Relaxed point defects in Ag2HgGeTe2S2 (C2)

Each is one defect in a periodic cell, named by the atoms that it adds and removes. Nearby atoms may have rearranged, and its site needn't be the most stable one. Unless it was free, the lattice is the bulk crystal's, which may come from another functional.

As in place of one S atom (Ag12AsGe6Hg6S11Te12, charge +1), relaxed in r2SCAN+rVV10:
48
Lattice="4.1327 -8.8929 5.4029 4.1327 8.8929 5.4029 -5.0205 0 10.7058" pbc="T T T"
S 0.536 -1.464 1.951
Ag 1.721 3.315 3.523
Ag 1.619 -2.865 3.707
Te -0.252 1.459 4.329
Hg 3.938 -0.269 5.359
Hg 4.231 5.485 5.547
Te 1.677 -1.635 6.175
Te 1.874 4.174 6.24
As 4.842 -4.24 6.901
Ag -0.153 0.471 6.889
S -1.874 -1.41 7.277
S 4.611 1.414 7.299
Ge 2.834 -3.181 7.908
Ge 2.875 8.583 8.022
Ge 2.86 2.576 8.078
S 1.095 -4.381 8.708
S 1.082 1.457 8.823
Ag -0.808 3.169 8.938
Ag 5.782 0.095 9.05
Ag -0.737 -2.659 9.122
Te -2.694 1.26 9.844
Te 3.858 -1.793 9.878
Te 3.919 4.046 9.953
Hg 1.545 -6.181 10.666
Hg 1.588 -0.43 10.676
Hg 1.831 5.638 10.806
Te 6.006 1.227 11.582
Te -0.404 4.131 11.55
Te -0.679 -1.681 11.723
Ag -2.644 0.281 12.435
Ag 4.083 -2.79 12.525
Ag 3.991 2.96 12.579
S 2.097 -4.389 12.655
S 2.142 1.246 12.805
Ge 0.461 8.564 13.446
Ge 0.255 -3.407 13.45
Ge 0.453 2.558 13.455
S -1.549 -4.559 14.039
S -1.396 1.531 14.206
S 5.292 -1.494 14.274
Ag 3.274 -0.018 14.585
Te 1.46 4.223 15.198
Te 0.939 -2.314 15.863
Hg -0.887 -6.293 16.029
Te 3.534 1.195 17.006
Ag 1.458 3.031 17.66
Ag 2.006 -3.224 18.55
S 2.861 -1.351 19.806

As in place of one S atom (Ag12AsGe6Hg6S11Te12, atomic moments summing to 0.7 μB), relaxed in r2SCAN+rVV10:
48
Lattice="4.1327 -8.8929 5.4029 4.1327 8.8929 5.4029 -5.0205 0 10.7058" pbc="T T T"
S 0.525 -1.461 1.939
Ag 1.71 -2.82 3.65
Ag 1.807 3.074 3.781
Te -0.309 1.311 4.455
Hg 4.13 -0.421 5.444
Hg 4.171 -6.266 5.545
Hg 4.154 5.561 5.464
Te 1.851 -1.779 6.241
Te 1.875 4.208 6.308
Ag -0.02 0.213 7
S -1.966 -1.444 7.197
S 4.646 1.485 7.279
As 4.777 -4.538 7.351
Ge 2.832 -3.369 8.096
Ge 2.885 2.599 8.1
Ge 2.849 8.544 8.054
S 0.98 -4.402 8.837
S 1.097 1.477 8.831
Ag -0.86 -2.656 9.044
Ag 5.786 0.072 8.97
Ag -0.832 3.139 8.96
Te -2.76 1.229 9.82
Te 3.817 -1.749 9.91
Te 3.925 4.151 9.92
Hg 1.525 -6.233 10.697
Hg 1.58 -0.362 10.767
Hg 1.682 5.548 10.761
Te -0.678 -1.714 11.649
Te 5.991 1.133 11.565
Te -0.572 4.138 11.564
Ag -2.619 0.249 12.414
Ag 4.047 -2.744 12.503
Ag 4.137 3.041 12.482
S 2.129 -4.428 12.625
S 2.162 1.447 12.684
Ge 0.339 -3.345 13.417
Ge 0.399 2.597 13.436
Ge 0.395 8.551 13.409
S -1.413 -4.491 14.167
S -1.343 1.422 14.208
S 5.24 -1.482 14.282
Ag 3.233 0.102 14.468
Te 1.383 4.227 15.224
Te 1.362 -1.847 15.334
Te 3.468 1.217 17.002
Ag 1.523 3.17 17.782
Ag 1.652 -2.873 17.933
S 2.779 -1.479 19.617

Cu in place of one Hg atom (Ag12CuGe6Hg5S12Te12, charge -1), loosely relaxed in r2SCAN+rVV10:
48
Lattice="4.1327 -8.8929 5.4029 4.1327 8.8929 5.4029 -5.0205 0 10.7058" pbc="T T T"
S 0.551 -1.511 1.941
Ag 1.704 3.157 3.613
Ag 1.742 -2.897 3.651
Te -0.25 1.235 4.49
Hg 4.137 -0.375 5.416
Hg 4.136 5.599 5.413
Te 1.872 -1.772 6.226
Te 1.878 4.154 6.228
Ag -0.058 0.188 7.053
S 4.616 -4.563 7.19
S -2.004 -1.439 7.316
S 4.65 1.47 7.324
Ge 2.9 -3.387 8.019
Ge 2.902 8.587 8.003
Ge 2.865 2.591 8.083
S 1.092 -4.459 8.814
S 1.111 1.435 8.856
Ag -0.811 -2.78 9.048
Ag -0.888 3.002 9.041
Ag 5.842 0.217 9.139
Te 3.907 -1.78 9.841
Te -3.011 1.383 9.934
Te 3.847 4.18 9.916
Hg 1.623 -6.275 10.767
Hg 1.627 -0.467 10.77
Hg 1.625 5.642 10.765
Te 6.282 1.377 11.569
Te -0.6 4.164 11.587
Te -0.658 -1.797 11.662
Ag 4.082 -2.793 12.442
Ag -2.573 0.209 12.357
Ag 4.167 2.994 12.448
S 2.145 1.449 12.642
S 2.159 -4.453 12.692
Ge 0.386 2.592 13.431
Ge 0.351 -3.386 13.497
Ge 0.35 8.584 13.514
S 5.262 -1.45 14.185
S -1.394 1.461 14.182
S -1.363 -4.573 14.31
Ag 3.331 0.193 14.426
Te 1.379 -1.756 15.276
Te 1.374 4.173 15.269
Cu -0.876 -6.013 16.112
Te 3.499 1.21 17.008
Ag 1.525 -2.902 17.844
Ag 1.568 3.147 17.871
S 2.702 -1.52 19.567

Cu in place of one Hg atom (Ag12CuGe6Hg5S12Te12, charge +1, atomic moments summing to 1.5 μB), relaxed in r2SCAN+rVV10:
48
Lattice="4.1327 -8.8929 5.4029 4.1327 8.8929 5.4029 -5.0205 0 10.7058" pbc="T T T"
S 0.537 -1.493 1.919
Ag 1.684 -2.88 3.639
Ag 1.685 3.142 3.606
Te -0.228 1.232 4.511
Te 1.874 -1.742 6.204
Te 1.887 4.153 6.208
Ag -0.073 0.144 7.084
S 4.626 -4.58 7.173
S -2.012 -1.436 7.349
S 4.616 1.456 7.359
Ge 2.894 -3.378 7.963
Ge 2.913 8.633 8
Ge 2.842 2.608 8.089
S 1.11 -4.511 8.742
S 1.057 1.469 8.847
Ag -0.824 -2.904 8.97
Ag 5.739 0.075 9.106
Ag -0.955 3.005 9.101
Te 3.865 -1.873 9.902
Te 3.831 4.202 9.919
Te -3.062 1.375 9.998
Hg 1.636 -6.262 10.744
Hg 1.612 -0.414 10.691
Hg 1.619 5.72 10.718
Te 6.304 1.373 11.464
Te -0.632 -1.844 11.574
Te -0.577 4.217 11.589
Ag -2.515 0.087 12.369
Ag 4.173 2.935 12.403
Ag 4.071 -2.893 12.528
S 2.158 1.427 12.627
S 2.122 -4.481 12.728
Ge 0.404 2.599 13.399
Ge 0.335 -3.357 13.515
Ge 0.337 8.615 13.482
S 5.25 -1.405 14.135
S -1.395 1.47 14.122
S -1.409 -4.546 14.283
Ag 3.257 0.146 14.433
Te 1.374 -1.78 15.331
Te 1.377 4.126 15.289
Cu -0.894 -5.98 16.071
Hg -0.892 -0.327 16.066
Hg -0.871 5.583 16.087
Te 3.501 1.232 16.985
Ag 1.516 -2.955 17.945
Ag 1.542 3.078 17.899
S 2.698 -1.493 19.57

Cu in place of one Hg atom (Ag12CuGe6Hg5S12Te12, atomic moments summing to 0.7 μB), relaxed in r2SCAN+rVV10:
48
Lattice="4.1327 -8.8929 5.4029 4.1327 8.8929 5.4029 -5.0205 0 10.7058" pbc="T T T"
S 0.557 -1.516 1.916
Ag 1.726 3.133 3.581
Ag 1.698 -2.88 3.658
Te -0.234 1.245 4.484
Te 1.879 -1.741 6.222
Te 1.882 4.128 6.213
Ag -0.062 0.199 7.049
S 4.646 -4.538 7.186
S -1.999 -1.418 7.347
S 4.625 1.458 7.369
Ge 2.915 -3.363 7.989
Ge 2.928 8.601 7.997
Ge 2.851 2.61 8.111
S 1.128 -4.47 8.782
S 1.079 1.447 8.865
Ag -0.829 -2.872 9.004
Ag -0.927 2.991 9.069
Ag 5.759 0.147 9.176
Te 3.904 -1.84 9.913
Te 3.835 4.205 9.94
Te -3.06 1.391 9.988
Hg 1.626 -6.28 10.741
Hg 1.63 -0.436 10.749
Hg 1.635 5.73 10.746
Te 6.319 1.393 11.542
Te -0.635 -1.835 11.609
Te -0.568 4.206 11.575
Ag -2.521 0.119 12.362
Ag 4.084 -2.906 12.509
Ag 4.186 2.967 12.452
S 2.176 1.442 12.631
S 2.122 -4.488 12.725
Ge 0.413 2.607 13.398
Ge 0.341 -3.361 13.521
Ge 0.336 8.6 13.504
S 5.258 -1.419 14.14
S -1.371 1.467 14.13
S -1.4 -4.543 14.299
Ag 3.332 0.21 14.445
Te 1.381 -1.731 15.284
Te 1.378 4.137 15.288
Cu -0.881 -5.958 16.097
Hg -0.882 -0.339 16.107
Hg -0.886 5.586 16.096
Te 3.496 1.236 17.014
Ag 1.561 -2.888 17.848
Ag 1.535 3.109 17.904
S 2.697 -1.496 19.582

Cr in place of one Ge atom (Ag12CrGe5Hg6S12Te12, charge +2, atomic moments summing to 1.8 μB), loosely relaxed in r2SCAN+rVV10:
48
Lattice="4.1327 -8.8929 5.4029 4.1327 8.8929 5.4029 -5.0205 0 10.7058" pbc="T T T"
S 0.518 -1.482 1.924
Ag 1.714 3.139 3.539
Ag 1.652 -2.846 3.655
Te -0.22 1.256 4.481
Hg 4.089 -6.283 5.386
Hg 4.106 5.642 5.375
Te 1.899 -1.754 6.219
Te 1.878 4.154 6.185
Ag 0.011 0.186 7.015
S 4.558 -4.42 7.307
S -1.953 -1.437 7.305
S 4.645 1.482 7.344
Cr 2.864 -3.283 8.064
Ge 2.876 2.65 8.088
Ge 2.875 8.556 8.082
S 1.105 1.48 8.819
S 1.205 -4.444 8.85
Ag -0.82 -2.986 8.901
Ag -0.831 3.085 8.963
Ag 5.728 0.168 9.138
Te 3.837 -1.78 9.927
Te -2.785 1.247 9.888
Te 3.878 4.171 9.973
Hg 1.677 -6.3 10.805
Hg 1.622 -0.314 10.786
Hg 1.65 5.652 10.796
Te -0.621 -1.809 11.502
Te -0.596 4.159 11.55
Te 5.976 1.243 11.67
Ag -2.507 0.064 12.404
Ag 4.118 -2.863 12.49
Ag 4.058 3.131 12.599
S 2.143 -4.417 12.684
S 2.15 1.471 12.71
Ge 0.363 -3.275 13.441
Ge 0.37 2.628 13.433
Ge 0.365 8.567 13.442
S -1.415 1.468 14.139
S -1.415 -4.426 14.183
S 5.228 -1.484 14.224
Ag 3.248 0.085 14.454
Te 1.336 4.166 15.313
Te 1.351 -1.792 15.364
Hg -0.894 -0.304 16.086
Te 3.527 1.236 16.984
Ag 1.573 3.075 17.892
Ag 1.582 -2.984 17.953
S 2.686 -1.441 19.571

Cr in place of one Ge atom (Ag12CrGe5Hg6S12Te12, atomic moments summing to 1.8 μB), loosely relaxed in r2SCAN+rVV10:
48
Lattice="4.1327 -8.8929 5.4029 4.1327 8.8929 5.4029 -5.0205 0 10.7058" pbc="T T T"
S 0.514 -1.478 1.922
Ag 1.696 3.146 3.647
Ag 1.721 -2.753 3.691
Te -0.249 1.246 4.502
Hg 4.086 -0.36 5.369
Hg 4.083 5.614 5.408
Hg 4.149 -6.25 5.451
Te 1.88 -1.771 6.271
Te 1.844 4.177 6.253
Ag -0.018 0.17 7.036
S 4.641 -4.433 7.314
S -1.97 -1.466 7.292
S 4.631 1.461 7.315
Cr 2.867 -3.37 8.069
Ge 2.874 2.615 8.083
Ge 2.873 8.555 8.08
S 1.116 1.456 8.839
S 1.123 -4.447 8.865
Ag -0.887 -2.925 8.995
Ag -0.804 3.086 8.974
Ag 5.768 0.181 9.119
Te 3.853 -1.763 9.864
Te -2.78 1.238 9.866
Te 3.906 4.194 9.898
Hg 1.617 -6.265 10.747
Hg 1.663 -0.357 10.809
Hg 1.669 5.616 10.764
Te -0.614 -1.791 11.565
Te -0.58 4.15 11.557
Te 6.008 1.246 11.655
Ag 4.053 -2.757 12.435
Ag -2.523 0.106 12.398
Ag 4.077 3.162 12.5
S 2.152 -4.438 12.676
S 2.159 1.482 12.691
Ge 0.365 -3.326 13.436
Ge 0.37 2.606 13.435
Ge 0.364 8.55 13.441
S -1.415 -4.448 14.188
S 5.235 -1.487 14.226
S -1.415 1.469 14.165
Ag 3.265 0.113 14.452
Te 1.344 -1.777 15.298
Te 1.316 4.158 15.312
Te 3.513 1.219 16.996
Ag 1.637 -2.919 17.861
Ag 1.553 3.068 17.887
S 2.698 -1.465 19.58

Cr in place of one Ge atom (Ag12CrGe5Hg6S12Te12, charge -2, atomic moments summing to 3.3 μB), loosely relaxed in r2SCAN+rVV10:
48
Lattice="4.1327 -8.8929 5.4029 4.1327 8.8929 5.4029 -5.0205 0 10.7058" pbc="T T T"
S 0.471 -1.468 1.871
Ag 1.758 -2.687 3.623
Ag 1.695 3.149 3.706
Te -0.34 1.315 4.53
Hg 3.978 -0.522 5.381
Hg 3.958 5.569 5.374
Te 1.858 -1.968 6.272
Te 1.785 4.138 6.33
Ag 0.111 0.092 6.983
S 4.961 -4.345 7.276
S -1.978 -1.422 7.256
S 4.614 1.375 7.287
Cr 2.874 -3.732 8.075
Ge 2.87 2.526 8.085
Ge 2.878 8.604 8.079
S 0.801 -4.37 8.893
S 1.12 1.379 8.868
Ag -0.77 3.077 8.976
Ag -1.074 -2.713 9.14
Ag 5.656 0.119 9.178
Te 3.971 4.155 9.819
Te 3.881 -1.945 9.865
Te -2.75 1.223 9.866
Hg 1.454 -6.142 10.562
Hg 1.773 -0.513 10.787
Hg 1.796 5.577 10.796
Te -0.498 4.189 11.54
Te 6.101 1.322 11.634
Te -0.613 -1.694 11.661
Ag 4.057 3.162 12.435
Ag 4.02 -2.692 12.501
Ag -2.605 0.176 12.456
S 2.142 -4.467 12.672
S 2.141 1.492 12.653
Ge 0.367 -3.351 13.433
Ge 0.366 2.61 13.437
Ge 0.365 8.573 13.442
S -1.403 -4.475 14.19
S -1.407 1.484 14.208
S 5.282 -1.471 14.271
Ag 3.357 0.191 14.397
Te 1.349 -1.678 15.193
Te 1.224 4.183 15.339
Hg -0.708 -6.128 16.33
Te 3.485 1.201 17.001
Ag 1.815 -2.686 17.71
Ag 1.511 3.042 17.903
S 2.708 -1.423 19.618

Cr in place of one Ge atom (Ag12CrGe5Hg6S12Te12, charge -1, atomic moments summing to 2.6 μB), loosely relaxed in r2SCAN+rVV10:
48
Lattice="4.1327 -8.8929 5.4029 4.1327 8.8929 5.4029 -5.0205 0 10.7058" pbc="T T T"
S 0.484 -1.448 1.869
Ag 1.719 -2.766 3.559
Ag 1.776 3.099 3.71
Te -0.284 1.296 4.502
Hg 4.028 -0.492 5.443
Hg 4.033 5.592 5.378
Hg 4.234 -6.124 5.621
Te 1.769 -1.875 6.194
Te 1.83 4.155 6.301
Ag 0.027 0.161 6.99
S -1.982 -1.42 7.281
S 4.625 1.408 7.307
S 4.787 -4.37 7.434
Cr 2.868 -3.386 8.083
Ge 2.875 2.563 8.086
Ge 2.875 8.598 8.079
S 0.973 -4.414 8.732
S 1.114 1.415 8.846
Ag -0.97 -2.857 9.019
Ag -0.791 3.096 8.973
Ag 5.74 0.18 9.165
Te 3.927 4.178 9.849
Te 3.978 -1.855 9.949
Te -2.78 1.278 9.886
Hg 1.533 -6.146 10.577
Hg 1.718 -0.485 10.726
Hg 1.725 5.597 10.8
Te -0.619 -1.778 11.582
Te -0.548 4.157 11.561
Te 6.048 1.306 11.658
Ag -2.529 0.123 12.41
Ag 3.967 3.105 12.425
Ag 4.067 -2.782 12.572
S 2.136 -4.452 12.658
S 2.112 1.422 12.657
Ge 0.364 -3.335 13.435
Ge 0.366 2.578 13.436
Ge 0.367 8.604 13.443
S -1.402 -4.465 14.201
S -1.385 1.419 14.199
S 5.266 -1.452 14.281
Ag 3.276 0.139 14.441
Te 1.347 -1.758 15.271
Te 1.282 4.159 15.31
Te 3.513 1.254 16.981
Ag 1.728 -2.835 17.828
Ag 1.53 3.065 17.892
S 2.714 -1.42 19.593

Cr in place of one Ge atom (Ag12CrGe5Hg6S12Te12, charge +1, atomic moments summing to 1.1 μB), loosely relaxed in r2SCAN+rVV10:
48
Lattice="4.1327 -8.8929 5.4029 4.1327 8.8929 5.4029 -5.0205 0 10.7058" pbc="T T T"
S 0.519 -1.466 1.928
Ag 1.714 -2.806 3.643
Ag 1.687 3.17 3.644
Te -0.227 1.25 4.497
Hg 4.116 -6.282 5.414
Hg 4.109 5.618 5.406
Te 1.89 -1.767 6.23
Te 1.874 4.174 6.248
Ag -0.016 0.162 7.028
S 4.568 -4.435 7.323
S -1.97 -1.461 7.294
S 4.646 1.458 7.325
Cr 2.868 -3.298 8.069
Ge 2.872 2.605 8.082
Ge 2.874 8.563 8.083
S 1.194 -4.453 8.843
S 1.1 1.454 8.83
Ag -0.825 -2.958 8.927
Ag -0.814 3.098 8.978
Ag 5.756 0.162 9.124
Te 3.843 -1.777 9.916
Te -2.78 1.248 9.872
Te 3.877 4.196 9.895
Hg 1.647 -6.298 10.779
Hg 1.643 -0.307 10.824
Hg 1.644 5.619 10.766
Te -0.611 -1.816 11.521
Te -0.601 4.159 11.569
Te 5.985 1.243 11.656
Ag -2.499 0.077 12.382
Ag 4.064 -2.82 12.496
Ag 4.09 3.186 12.488
S 2.145 -4.434 12.675
S 2.171 1.491 12.709
Ge 0.367 -3.299 13.438
Ge 0.371 2.611 13.436
Ge 0.366 8.561 13.441
S -1.426 1.477 14.144
S -1.41 -4.442 14.189
S 5.229 -1.473 14.224
Ag 3.24 0.091 14.469
Te 1.346 -1.803 15.349
Te 1.336 4.168 15.3
Hg -0.914 -0.31 16.055
Te 3.513 1.231 16.996
Ag 1.581 -2.959 17.933
Ag 1.556 3.086 17.885
S 2.7 -1.46 19.58

Fe in place of one Ge atom (Ag12FeGe5Hg6S12Te12, charge -2, atomic moments summing to 3.7 μB), loosely relaxed in r2SCAN+rVV10:
48
Lattice="4.1327 -8.8929 5.4029 4.1327 8.8929 5.4029 -5.0205 0 10.7058" pbc="T T T"
S 0.496 -1.473 1.904
Ag 1.752 -2.747 3.649
Ag 1.686 3.091 3.697
Te -0.369 1.295 4.534
Hg 4.017 -0.429 5.379
Hg 4.05 5.576 5.416
Te 1.884 -1.845 6.251
Te 1.828 4.155 6.284
Ag 0.041 0.12 7.006
S -1.977 -1.483 7.263
S 4.637 1.44 7.307
S 4.761 -4.412 7.363
Fe 2.875 -3.418 8.083
Ge 2.875 2.571 8.085
Ge 2.875 8.59 8.08
S 1.006 -4.433 8.813
S 1.108 1.438 8.845
Ag -0.787 3.121 8.955
Ag -0.879 -2.81 9.055
Ag 5.725 0.137 9.146
Te -2.723 1.181 9.829
Te 3.851 -1.816 9.899
Te 3.924 4.178 9.868
Hg 1.388 -6.196 10.547
Hg 1.722 -0.417 10.802
Hg 1.697 5.581 10.759
Te -0.613 -1.735 11.614
Te 6.126 1.295 11.626
Te -0.577 4.18 11.55
Ag -2.569 0.152 12.429
Ag 4.079 3.112 12.448
Ag 4.027 -2.757 12.48
S 2.119 -4.466 12.648
S 2.137 1.499 12.677
Ge 0.365 -3.337 13.434
Ge 0.367 2.634 13.436
Ge 0.364 8.508 13.44
S -1.383 -4.475 14.215
S 5.254 -1.48 14.244
S -1.396 1.483 14.184
Ag 3.319 0.164 14.419
Te 1.339 -1.715 15.241
Te 1.307 4.189 15.317
Hg -0.646 -6.19 16.356
Te 3.455 1.161 17.032
Ag 1.63 -2.795 17.788
Ag 1.537 3.102 17.901
S 2.706 -1.487 19.607

Fe in place of one Ge atom (Ag12FeGe5Hg6S12Te12, atomic moments summing to 3.7 μB), loosely relaxed in r2SCAN+rVV10:
48
Lattice="4.1327 -8.8929 5.4029 4.1327 8.8929 5.4029 -5.0205 0 10.7058" pbc="T T T"
S 0.508 -1.471 1.899
Ag 1.731 3.159 3.643
Ag 1.722 -2.744 3.662
Te -0.241 1.258 4.49
Hg 4.061 -0.417 5.337
Hg 4.065 5.614 5.4
Hg 4.17 -6.212 5.499
Te 1.86 -1.805 6.241
Te 1.836 4.167 6.255
Ag 0.006 0.16 7.004
S 4.675 -4.404 7.332
S -1.978 -1.444 7.285
S 4.617 1.411 7.313
Fe 2.874 -3.379 8.08
Ge 2.873 2.594 8.08
Ge 2.875 8.556 8.075
S 1.083 -4.406 8.84
S 1.119 1.42 8.837
Ag -0.78 3.072 8.948
Ag -0.928 -2.914 8.985
Ag 5.746 0.183 9.159
Te 3.878 -1.791 9.91
Te -2.772 1.26 9.871
Te 3.919 4.181 9.886
Hg 1.603 -6.22 10.682
Hg 1.686 -0.404 10.832
Hg 1.686 5.606 10.769
Te -0.571 4.151 11.544
Te -0.627 -1.789 11.565
Te 6.006 1.271 11.677
Ag -2.52 0.109 12.383
Ag 4.059 -2.756 12.479
Ag 4.026 3.186 12.501
S 2.152 -4.441 12.669
S 2.151 1.473 12.7
Ge 0.364 -3.327 13.43
Ge 0.369 2.605 13.438
Ge 0.364 8.578 13.442
S -1.414 -4.455 14.186
S -1.409 1.459 14.162
S 5.248 -1.475 14.254
Ag 3.266 0.116 14.465
Te 1.358 -1.784 15.297
Te 1.304 4.156 15.337
Te 3.52 1.242 16.988
Ag 1.662 -2.907 17.869
Ag 1.523 3.032 17.917
S 2.699 -1.44 19.582

Fe in place of one Ge atom (Ag12FeGe5Hg6S12Te12, charge +2, atomic moments summing to 2.2 μB), loosely relaxed in r2SCAN+rVV10:
48
Lattice="4.1327 -8.8929 5.4029 4.1327 8.8929 5.4029 -5.0205 0 10.7058" pbc="T T T"
S 0.518 -1.471 1.929
Ag 1.662 3.196 3.578
Ag 1.694 -2.774 3.711
Te -0.217 1.263 4.51
Hg 4.093 -6.259 5.375
Hg 4.089 5.665 5.411
Te 1.928 -1.723 6.246
Te 1.877 4.168 6.209
Ag 0.001 0.14 7.033
S 4.572 -4.415 7.265
S -1.95 -1.478 7.337
S 4.631 1.446 7.326
Fe 2.872 -3.306 8.077
Ge 2.874 2.633 8.084
Ge 2.873 8.558 8.083
S 1.115 1.446 8.826
S 1.186 -4.431 8.891
Ag -0.865 -3.052 8.938
Ag -0.812 3.032 8.96
Ag 5.745 0.139 9.113
Te 3.809 -1.718 9.903
Te -2.816 1.234 9.894
Te 3.876 4.194 9.932
Hg 1.672 -6.261 10.808
Hg 1.661 5.662 10.766
Hg 1.671 -0.278 10.872
Te -0.567 -1.812 11.488
Te -0.561 4.146 11.524
Te 5.98 1.256 11.645
Ag 4.093 -2.787 12.425
Ag -2.463 0.036 12.372
Ag 4.106 3.208 12.547
S 2.17 -4.417 12.702
S 2.178 1.501 12.736
Ge 0.369 -3.296 13.438
Ge 0.367 2.624 13.437
Ge 0.367 8.553 13.441
S -1.44 1.49 14.126
S -1.431 -4.428 14.158
S 5.233 -1.479 14.229
Ag 3.205 0.041 14.481
Te 1.297 -1.795 15.378
Te 1.291 4.149 15.355
Hg -0.946 -0.287 16.007
Te 3.556 1.219 16.973
Ag 1.606 -3.036 17.922
Ag 1.556 3.011 17.904
S 2.682 -1.474 19.54

Fe in place of one Ge atom (Ag12FeGe5Hg6S12Te12, charge -4, atomic moments summing to 3.6 μB), loosely relaxed in r2SCAN+rVV10:
48
Lattice="4.1327 -8.8929 5.4029 4.1327 8.8929 5.4029 -5.0205 0 10.7058" pbc="T T T"
S 0.467 -1.481 1.889
Ag 1.821 -2.664 3.613
Ag 1.643 3.14 3.754
Te -0.426 1.34 4.544
Hg 3.84 -0.47 5.241
Hg 3.975 5.539 5.383
Te 1.758 -1.892 6.276
Te 1.772 4.151 6.359
Ag 0.03 0.183 7.012
S 4.593 1.37 7.241
S -1.934 -1.495 7.272
S 4.754 -4.357 7.413
Fe 2.877 -3.351 8.101
Ge 2.87 2.519 8.081
Ge 2.88 8.626 8.066
S 1.012 -4.393 8.775
Ag -0.824 3.081 8.837
S 1.115 1.4 8.898
Ag -1.01 -2.938 9.075
Ag 5.748 0.213 9.132
Te -2.7 1.164 9.834
Te 4.006 4.159 9.771
Te 3.948 -1.82 9.897
Hg 1.256 -6.193 10.458
Hg 1.838 5.59 10.756
Hg 1.868 -0.392 10.91
Te -0.497 4.265 11.341
Te -0.53 -1.707 11.569
Te 6.2 1.361 11.602
Ag -2.548 0.071 12.43
Ag 4.122 3.169 12.378
Ag 3.98 -2.708 12.522
S 2.083 -4.442 12.575
S 2.285 1.478 12.683
Ge 0.374 -3.299 13.424
Ge 0.342 2.612 13.4
Ge 0.37 8.463 13.457
S 5.285 -1.463 14.246
S -1.543 1.447 14.217
S -1.348 -4.437 14.256
Ag 3.302 0.104 14.465
Te 1.266 -1.696 15.279
Te 1.247 4.149 15.49
Hg -0.517 -6.142 16.416
Te 3.433 1.141 17.073
Ag 1.729 -2.879 17.792
Ag 1.526 3.014 18.07
S 2.67 -1.498 19.631

Fe in place of one Ge atom (Ag12FeGe5Hg6S12Te12, charge -3, atomic moments summing to 2.9 μB), loosely relaxed in r2SCAN+rVV10:
48
Lattice="4.1327 -8.8929 5.4029 4.1327 8.8929 5.4029 -5.0205 0 10.7058" pbc="T T T"
S 0.482 -1.478 1.889
Ag 1.736 -2.762 3.619
Ag 1.699 3.111 3.694
Te -0.363 1.311 4.523
Hg 3.963 5.595 5.345
Hg 4.042 -0.448 5.366
Te 1.88 -1.842 6.218
Te 1.814 4.117 6.311
Ag 0.061 0.127 6.985
S -1.932 -1.476 7.273
S 4.652 1.396 7.284
S 4.742 -4.379 7.4
Fe 2.886 -3.328 8.087
Ge 2.87 2.514 8.085
Ge 2.877 8.596 8.08
S 1.034 -4.393 8.769
S 1.079 1.403 8.869
Ag -0.817 3.088 8.973
Ag -0.901 -2.848 9.061
Ag 5.703 0.152 9.172
Te 3.943 4.132 9.839
Te 3.864 -1.808 9.947
Te -2.75 1.196 9.867
Hg 1.387 -6.156 10.493
Hg 1.69 -0.43 10.797
Hg 1.794 5.601 10.811
Te -0.527 4.209 11.539
Te -0.634 -1.761 11.628
Te 6.127 1.319 11.64
Ag 4.041 -2.787 12.525
Ag -2.573 0.148 12.457
Ag 4.061 3.13 12.457
S 2.12 -4.483 12.643
S 2.129 1.502 12.664
Ge 0.365 -3.356 13.433
Ge 0.369 2.649 13.434
Ge 0.365 8.514 13.432
S -1.391 -4.484 14.215
S -1.388 1.493 14.193
S 5.268 -1.478 14.261
Ag 3.32 0.163 14.4
Te 1.361 -1.741 15.225
Te 1.265 4.196 15.338
Hg -0.645 -6.144 16.383
Te 3.481 1.187 16.992
Ag 1.645 -2.819 17.788
Ag 1.55 3.054 17.903
S 2.663 -1.469 19.598

Fe in place of one Ge atom (Ag12FeGe5Hg6S12Te12, charge -1, atomic moments summing to 4.4 μB), loosely relaxed in r2SCAN+rVV10:
48
Lattice="4.1327 -8.8929 5.4029 4.1327 8.8929 5.4029 -5.0205 0 10.7058" pbc="T T T"
S 0.501 -1.474 1.9
Ag 1.738 -2.74 3.653
Ag 1.728 3.135 3.674
Te -0.288 1.273 4.508
Hg 4.083 -0.417 5.38
Hg 4.061 5.577 5.403
Hg 4.243 -6.243 5.554
Te 1.873 -1.808 6.238
Te 1.827 4.168 6.277
Ag 0.024 0.147 7.011
S 4.705 -4.437 7.339
S -1.976 -1.465 7.274
S 4.638 1.451 7.306
Fe 2.872 -3.41 8.08
Ge 2.871 2.584 8.085
Ge 2.875 8.567 8.082
S 1.054 -4.454 8.829
S 1.106 1.444 8.85
Ag -0.872 -2.849 9.019
Ag -0.789 3.134 8.966
Ag 5.739 0.16 9.136
Te -2.738 1.227 9.845
Te 3.867 -1.793 9.907
Te 3.92 4.189 9.874
Hg 1.52 -6.246 10.643
Hg 1.666 -0.417 10.805
Hg 1.687 5.579 10.78
Te -0.651 -1.774 11.601
Te 6.044 1.266 11.65
Te -0.588 4.171 11.565
Ag -2.565 0.15 12.404
Ag 4.045 -2.744 12.478
Ag 4.042 3.143 12.466
S 2.132 -4.451 12.643
S 2.135 1.473 12.676
Ge 0.366 -3.336 13.436
Ge 0.364 2.609 13.436
Ge 0.365 8.543 13.439
S -1.393 -4.465 14.22
S -1.401 1.457 14.18
S 5.252 -1.481 14.252
Ag 3.314 0.159 14.435
Te 1.376 -1.754 15.26
Te 1.317 4.179 15.304
Te 3.47 1.2 17.011
Ag 1.617 -2.838 17.835
Ag 1.541 3.111 17.892
S 2.706 -1.468 19.597
